Relaxed surfaces of MnReB4 (Pmma)

Miller indices refer to the conventional cell with roughly a = 7.2 Å, b = 2.8 Å, c = 4.9 Å. A slab's termination, or an adsorbate's site, needn't be the most stable one. Unless it was free, the lattice is the bulk crystal's, which may come from another functional.

A (001) slab (48 B, 12 Mn and 12 Re atoms), relaxed in r2SCAN:
72
Lattice="5.7296 0 0 0 7.2437 0 0 0 27.588" pbc="T T F"
Mn 0 1.811 7.425
Mn 2.865 1.811 7.425
B 0 3.958 7.451
B 2.865 3.958 7.451
B 0 6.908 7.451
B 2.865 6.908 7.451
B 1.432 0.376 7.955
B 4.297 0.376 7.955
B 1.432 3.245 7.955
B 4.297 3.245 7.955
Re 1.432 5.433 8.111
Re 4.297 5.433 8.111
Re 1.432 1.811 9.746
Re 4.297 1.811 9.746
B 1.432 4.013 9.763
B 4.297 4.013 9.763
B 1.432 6.853 9.763
B 4.297 6.853 9.763
B 0 0.315 10.541
B 2.865 0.315 10.541
B 0 3.306 10.541
B 2.865 3.306 10.541
Mn 0 5.433 10.548
Mn 2.865 5.433 10.548
Mn 0 1.811 12.145
Mn 2.865 1.811 12.145
B 0 3.936 12.159
B 2.865 3.936 12.159
B 0 6.929 12.159
B 2.865 6.929 12.159
B 1.432 0.39 12.957
B 4.297 0.39 12.957
B 1.432 3.232 12.957
B 4.297 3.232 12.957
Re 1.432 5.433 12.962
Re 4.297 5.433 12.962
Re 1.432 1.811 14.626
Re 4.297 1.811 14.626
B 1.432 4.012 14.631
B 4.297 4.012 14.631
B 1.432 6.854 14.631
B 4.297 6.854 14.631
B 0 0.314 15.429
B 2.865 0.314 15.429
B 0 3.308 15.429
B 2.865 3.308 15.429
Mn 0 5.433 15.443
Mn 2.865 5.433 15.443
Mn 0 1.811 17.04
Mn 2.865 1.811 17.04
B 0 3.937 17.047
B 2.865 3.937 17.047
B 0 6.928 17.047
B 2.865 6.928 17.047
B 1.432 0.391 17.825
B 4.297 0.391 17.825
B 1.432 3.231 17.825
B 4.297 3.231 17.825
Re 1.432 5.433 17.842
Re 4.297 5.433 17.842
Re 1.432 1.811 19.477
Re 4.297 1.811 19.477
B 1.432 3.998 19.633
B 4.297 3.998 19.633
B 1.432 6.867 19.633
B 4.297 6.867 19.633
B 0 0.336 20.137
B 2.865 0.336 20.137
B 0 3.286 20.137
B 2.865 3.286 20.137
Mn 0 5.433 20.163
Mn 2.865 5.433 20.163

A (011) slab (48 B, 12 Mn and 12 Re atoms, net moment 2.5 μB), relaxed in r2SCAN:
72
Lattice="5.6666 0 0 0 7.2437 0 0 0 27.7258" pbc="T T F"
B 1.426 0.366 7.355
B 1.426 3.256 7.355
Re 1.433 5.433 7.382
B 4.263 0.384 7.548
B 4.263 3.238 7.548
Mn 4.262 5.433 7.476
B 2.839 3.919 7.978
B 0.028 3.999 8.034
B 0.028 6.867 8.034
B 2.839 6.946 7.978
Re 0.044 1.811 8.128
Mn 2.854 1.811 8.149
B 2.896 0.378 9.73
B 2.896 3.244 9.73
Re 2.893 5.433 9.729
B 0.04 0.3 9.76
B 0.04 3.322 9.76
Mn 0.036 5.433 9.767
Re 1.454 1.811 10.571
Mn 4.325 1.811 10.561
B 4.31 3.942 10.565
B 1.453 4.015 10.578
B 1.453 6.851 10.578
B 4.31 6.924 10.565
B 1.486 0.311 12.217
B 4.345 0.39 12.205
B 4.345 3.232 12.205
B 1.486 3.311 12.217
Mn 1.48 5.433 12.227
Re 4.339 5.433 12.214
Mn 0.097 1.811 13.031
Re 2.904 1.811 13.047
B 0.091 3.933 13.037
B 0.091 6.933 13.037
B 2.898 4.012 13.053
B 2.898 6.854 13.053
B 2.932 0.311 14.689
B 0.125 0.39 14.673
B 0.125 3.232 14.673
B 2.932 3.311 14.689
Re 0.119 5.433 14.678
Mn 2.926 5.433 14.695
Mn 1.544 1.811 15.499
Re 4.351 1.811 15.512
B 1.538 3.933 15.509
B 4.345 4.012 15.521
B 1.538 6.933 15.509
B 4.345 6.854 15.521
B 1.57 0.393 17.147
B 1.57 3.229 17.147
B 4.38 0.32 17.161
B 4.38 3.302 17.161
Re 1.569 5.433 17.155
Mn 4.365 5.433 17.165
Re 0.13 1.811 17.997
Mn 2.988 1.811 17.959
B 2.984 3.922 17.966
B 0.127 4 17.996
B 0.127 6.866 17.996
B 2.984 6.943 17.966
Mn 0.169 5.433 19.577
Re 2.98 5.433 19.598
B 0.185 0.297 19.748
B 2.995 0.377 19.692
B 2.995 3.245 19.692
B 0.185 3.325 19.748
Mn 4.428 1.811 20.25
B 4.427 4.006 20.178
B 4.427 6.859 20.178
Re 1.59 1.811 20.344
B 1.597 3.988 20.37
B 1.597 6.878 20.37

A (102) slab (80 B, 20 Mn and 20 Re atoms, net moment 0.9 μB), relaxed in r2SCAN with the first 44 atoms held:
120
Lattice="5.7296 0 0 -2.8648 15.2902 0 0 0 26.1533" pbc="T T F"
B 0 6.635 10.986
B 2.865 6.635 10.986
B -1.432 14.363 10.983
B 1.432 14.363 10.983
B 0 2.686 11.36
B 2.865 2.686 11.36
B -1.432 10.396 11.413
B 1.432 10.396 11.413
B 1.432 1.768 11.892
B 4.297 1.768 11.892
B 0 9.477 11.945
B 2.865 9.477 11.945
B 0 5.528 12.319
B 2.865 5.528 12.319
B -1.432 13.091 12.322
B 1.432 13.091 12.322
Re 1.432 3.85 12.602
Re 4.297 3.85 12.602
Mn 0 11.485 12.632
Mn 2.865 11.485 12.632
Mn 0 7.542 12.989
Mn 2.865 7.542 12.989
Re -1.432 15.177 13.019
Re 1.432 15.177 13.019
B 1.432 5.936 13.299
B 4.297 5.936 13.299
B 0 13.499 13.302
B 2.865 13.499 13.302
B 1.432 1.969 13.729
B 4.297 1.969 13.729
B 0 9.55 13.676
B 2.865 9.55 13.676
B -1.432 8.631 14.209
B 1.432 8.631 14.209
B 0 1.051 14.261
B 2.865 1.051 14.261
B 1.432 4.664 14.638
B 4.297 4.664 14.638
B 0 12.392 14.636
B 2.865 12.392 14.636
Mn 0 3.058 14.948
Mn 2.865 3.058 14.948
Re -1.432 10.713 14.918
Re 1.432 10.713 14.918
B 1.401 14.629 7.736
B 2.86 6.843 7.76
B 0 6.861 7.768
B -1.411 14.526 7.817
Re 1.451 5.307 8.039
Re 4.272 5.309 8.039
B 2.868 3.419 8.097
B 1.427 11.401 8.129
Mn 0.08 13.081 8.109
Mn 2.782 13.087 8.084
B 2.864 15.138 8.323
Re 1.467 1.449 8.426
Re 4.261 1.451 8.417
B 1.43 7.409 8.523
B 4.297 7.419 8.498
Mn 0.005 9.001 8.482
Mn 2.861 8.98 8.473
B 0.003 15.098 8.562
B -0.024 11.119 8.995
B 2.884 11.123 8.982
B 1.421 3.51 9.194
B 4.31 3.516 9.197
B -1.437 10.226 9.506
B 0.001 2.596 9.598
B 1.434 10.216 9.556
B 2.864 2.56 9.699
B 1.43 6.182 9.994
B 4.298 6.185 9.99
B -0.003 13.987 10.007
B 2.869 14.008 9.97
Mn 0 4.605 10.338
Re -1.438 12.288 10.263
Re 1.433 12.284 10.324
Mn 2.864 4.606 10.356
Mn 0 0.705 10.682
Mn 2.867 0.69 10.666
Re -1.434 8.298 10.682
Re 1.433 8.292 10.693
Re 4.293 6.736 15.317
Re 1.437 6.753 15.336
Mn 0.002 14.423 15.347
Mn 2.864 14.426 15.319
B -0.002 5.059 15.634
B -1.436 12.815 15.618
B 1.437 12.81 15.624
B 2.867 5.044 15.651
B -0.005 1.174 15.985
B 2.868 1.179 16.007
B -1.431 8.811 16.006
B 1.432 8.835 16.032
B 1.467 0.26 16.532
B 4.262 0.261 16.549
B 0.049 7.941 16.604
B 2.817 7.952 16.61
B -1.402 11.547 17.091
B 1.407 11.53 17.107
Re 1.433 2.376 17.206
Re 4.286 2.377 17.219
B -0.027 4.016 17.192
Mn -0.027 9.925 17.188
Mn 2.892 9.948 17.183
B 2.878 4.03 17.309
Mn -0.047 6.06 17.501
Mn 2.907 6.067 17.515
Re -1.424 13.696 17.628
Re 1.431 13.696 17.635
B 1.417 4.695 17.689
B 2.867 12.081 17.721
B 0.003 12.1 17.839
B 4.309 4.62 17.916
B 1.016 0.57 18.241
B -0.503 8.015 18.229
B 3.412 8.036 18.219
B 4.747 0.589 18.266
B 4.307 6.784 18.766
B 2.879 14.715 18.855

A (111) slab (80 B, 20 Mn and 20 Re atoms), relaxed in r2SCAN with the first 44 atoms held:
120
Lattice="5.6666 0 0 2.77 15.3076 0 0 0 26.2277" pbc="T T F"
B 4.308 2.393 10.981
B 1.45 2.462 11.02
B 2.86 10.047 10.981
B 5.668 10.115 11.02
B 5.704 6.085 11.377
B 2.895 6.163 11.388
B 4.255 13.739 11.377
B 7.114 13.817 11.388
B 1.45 5.154 11.939
B 4.308 5.232 11.95
B 5.668 12.807 11.939
B 2.86 12.885 11.95
B 4.344 1.201 12.306
B 1.485 1.27 12.345
B 2.895 8.855 12.306
B 5.704 8.924 12.345
Re 1.455 7.236 12.646
Mn 4.316 7.242 12.631
Mn 2.868 14.895 12.631
Re 5.674 14.89 12.646
Mn 1.477 3.277 13.035
Re 4.338 3.282 13.02
Re 2.89 10.936 13.02
Mn 5.696 10.93 13.035
B 5.756 1.595 13.32
B 4.308 9.249 13.32
B 2.898 1.663 13.359
B 7.116 9.317 13.359
B 1.485 5.287 13.716
B 4.344 5.365 13.727
B 5.704 12.94 13.716
B 2.895 13.019 13.727
B 2.898 4.355 14.278
B 5.756 4.433 14.289
B 7.116 12.009 14.278
B 4.308 12.087 14.289
B 0.125 0.403 14.646
B 4.344 8.057 14.646
B 2.934 0.472 14.685
B 1.485 8.125 14.685
Re 2.904 6.438 14.985
Mn 5.764 6.443 14.97
Mn 4.316 14.097 14.97
Re 7.122 14.092 14.985
B 1.452 2.715 7.683
B 5.67 10.368 7.683
B 4.272 2.64 7.791
B 2.823 10.294 7.791
Re 5.668 1.145 8.029
Re 4.22 8.799 8.029
Mn 2.904 1.144 8.072
B 2.816 7.047 8.134
Mn 7.123 8.797 8.072
B 7.034 14.7 8.134
B 5.703 3.249 8.437
Re 1.458 4.804 8.428
B 4.255 10.903 8.437
Re 5.676 12.458 8.428
B 2.862 3.177 8.493
Mn 4.251 4.805 8.462
B 7.08 10.831 8.493
Mn 2.803 12.459 8.462
B 1.374 6.913 9.031
B 5.593 14.567 9.031
B 4.279 6.867 9.063
B 2.831 14.521 9.063
B 2.856 6.023 9.647
B 5.682 5.953 9.567
B 4.234 13.606 9.567
B 7.075 13.676 9.647
B 2.893 2.009 9.977
B 5.703 2.058 9.975
B 4.255 9.712 9.975
B 7.111 9.663 9.977
Re 1.449 0.377 10.314
Mn 4.312 0.38 10.32
Mn 2.863 8.034 10.32
Re 5.667 8.031 10.314
Re 2.889 4.081 10.67
Mn 5.693 4.074 10.69
Mn 4.245 11.727 10.69
Re 7.107 11.734 10.67
Mn 2.921 2.473 15.363
Re 5.798 2.49 15.37
Re 4.35 10.144 15.37
Mn 7.139 10.127 15.363
B 1.544 0.793 15.674
B 4.361 0.852 15.688
B 5.763 8.447 15.674
B 2.913 8.506 15.688
B 2.952 4.486 16.029
B 7.17 12.14 16.029
B 5.765 4.589 16.069
B 4.317 12.243 16.069
B 4.393 3.563 16.635
B 1.511 3.68 16.613
B 2.944 11.217 16.635
B 5.73 11.334 16.613
B 2.961 7.332 17.14
B 5.734 7.266 17.146
B 4.285 14.92 17.146
B 7.18 14.985 17.14
Mn 1.511 5.714 17.176
Mn 5.729 13.368 17.176
Re 4.314 5.631 17.34
Re 2.865 13.285 17.34
B 2.966 0.194 17.722
Mn 4.369 1.72 17.65
Re 1.605 1.788 17.713
B 1.517 7.848 17.722
Mn 2.921 9.374 17.65
Re 5.824 9.442 17.713
B 0.141 0.202 17.951
B 4.36 7.856 17.951
B 2.348 4.076 18.165
B 6.566 11.73 18.165
B 4.138 3.794 18.387
B 2.689 11.448 18.387
B 3.037 2.717 18.891
B 7.255 10.37 18.891
